Relaxed structures: Sc4Co2Au

The outermost plane of Sc on both faces of a (0001) film of Sc4Co2Au was replaced by Ti, Y or Zr. The film has 14 atoms in its cell. They relaxed, at the in-plane lattice that an earlier step gave it.

A (0001) film of Sc4Co2Au, about 14 Å thick (on the ordered crystal's own axes), relaxed in PBEsol:
14
Lattice="4.4572 0 0 -2.2286 3.86 0 0 0 25.7375" pbc="T T F"
Sc 2.229 1.287 6.519
Co 0 0 7.647
Sc 0 2.573 8.26
Au 2.229 1.287 9.278
Sc 0 0 10.38
Co 0 2.573 11.03
Sc 2.229 1.287 12.114
Sc 0 2.573 13.624
Co 2.229 1.287 14.707
Sc 0 0 15.358
Au 0 2.573 16.46
Sc 2.229 1.287 17.478
Co 0 0 18.091
Sc 0 2.573 19.219

A (0001) film of Sc4Co2Au, about 14 Å thick (on the ordered crystal's own axes), relaxed in r2SCAN:
14
Lattice="4.4572 0 0 -2.2286 3.86 0 0 0 25.7375" pbc="T T F"
Sc 2.229 1.287 6.418
Co 0 0 7.551
Sc 0 2.573 8.174
Au 2.229 1.287 9.225
Sc 0 0 10.345
Co 0 2.573 11.003
Sc 2.229 1.287 12.103
Sc 0 2.573 13.634
Co 2.229 1.287 14.735
Sc 0 0 15.392
Au 0 2.573 16.513
Sc 2.229 1.287 17.564
Co 0 0 18.187
Sc 0 2.573 19.32

A (0001) film of Sc4Co2Au, about 14 Å thick (on the ordered crystal's own axes), with Ti for the outermost Sc, spin-polarized, relaxed in PBEsol (doubtful):
14
Lattice="4.4572 0 0 -2.2286 3.86 0 0 0 25.7002" pbc="T T F"
Ti 2.229 1.287 6.635
Co 0 0 7.532
Sc 0 2.573 8.209
Au 2.229 1.287 9.248
Sc 0 0 10.373
Co 0 2.573 11.008
Sc 2.229 1.287 12.098
Sc 0 2.573 13.602
Co 2.229 1.287 14.692
Sc 0 0 15.327
Au 0 2.573 16.452
Sc 2.229 1.287 17.491
Co 0 0 18.168
Ti 0 2.573 19.065

A (0001) film of Sc4Co2Au, about 14 Å thick (on the ordered crystal's own axes), with Ti for the outermost Sc, spin-polarized, relaxed in r2SCAN (doubtful):
14
Lattice="4.4572 0 0 -2.2286 3.86 0 0 0 25.7002" pbc="T T F"
Ti 2.229 1.287 6.469
Co 0 0 7.325
Sc 0 2.573 8.104
Au 2.229 1.287 9.174
Sc 0 0 10.328
Co 0 2.573 10.939
Sc 2.229 1.287 12.08
Sc 0 2.573 13.621
Co 2.229 1.287 14.762
Sc 0 0 15.372
Au 0 2.573 16.526
Sc 2.229 1.287 17.596
Co 0 0 18.375
Ti 0 2.573 19.231

A (0001) film of Sc4Co2Au, about 14 Å thick (on the ordered crystal's own axes), with Y for the outermost Sc, relaxed in PBEsol:
14
Lattice="4.4572 0 0 -2.2286 3.86 0 0 0 25.7002" pbc="T T F"
Y 2.229 1.287 6.306
Co 0 0 7.629
Sc 0 2.573 8.269
Au 2.229 1.287 9.255
Sc 0 0 10.367
Co 0 2.573 11.016
Sc 2.229 1.287 12.095
Sc 0 2.573 13.606
Co 2.229 1.287 14.685
Sc 0 0 15.333
Au 0 2.573 16.445
Sc 2.229 1.287 17.432
Co 0 0 18.071
Y 0 2.573 19.395

A (0001) film of Sc4Co2Au, about 14 Å thick (on the ordered crystal's own axes), with Y for the outermost Sc, relaxed in r2SCAN:
14
Lattice="4.4572 0 0 -2.2286 3.86 0 0 0 25.7002" pbc="T T F"
Y 2.229 1.287 6.193
Co 0 0 7.529
Sc 0 2.573 8.181
Au 2.229 1.287 9.203
Sc 0 0 10.333
Co 0 2.573 10.987
Sc 2.229 1.287 12.085
Sc 0 2.573 13.615
Co 2.229 1.287 14.713
Sc 0 0 15.367
Au 0 2.573 16.497
Sc 2.229 1.287 17.519
Co 0 0 18.171
Y 0 2.573 19.507

A (0001) film of Sc4Co2Au, about 14 Å thick (on the ordered crystal's own axes), with Zr for the outermost Sc, relaxed in PBEsol:
14
Lattice="4.4572 0 0 -2.2286 3.86 0 0 0 25.7002" pbc="T T F"
Zr 2.229 1.287 6.491
Co 0 0 7.512
Sc 0 2.573 8.252
Au 2.229 1.287 9.242
Sc 0 0 10.39
Co 0 2.573 11.011
Sc 2.229 1.287 12.101
Sc 0 2.573 13.599
Co 2.229 1.287 14.689
Sc 0 0 15.31
Au 0 2.573 16.458
Sc 2.229 1.287 17.448
Co 0 0 18.188
Zr 0 2.573 19.209

A (0001) film of Sc4Co2Au, about 14 Å thick (on the ordered crystal's own axes), with Zr for the outermost Sc, relaxed in r2SCAN:
14
Lattice="4.4572 0 0 -2.2286 3.86 0 0 0 25.7002" pbc="T T F"
Zr 2.229 1.287 6.397
Co 0 0 7.426
Sc 0 2.573 8.176
Au 2.229 1.287 9.189
Sc 0 0 10.361
Co 0 2.573 10.987
Sc 2.229 1.287 12.096
Sc 0 2.573 13.604
Co 2.229 1.287 14.713
Sc 0 0 15.339
Au 0 2.573 16.511
Sc 2.229 1.287 17.524
Co 0 0 18.275
Zr 0 2.573 19.304
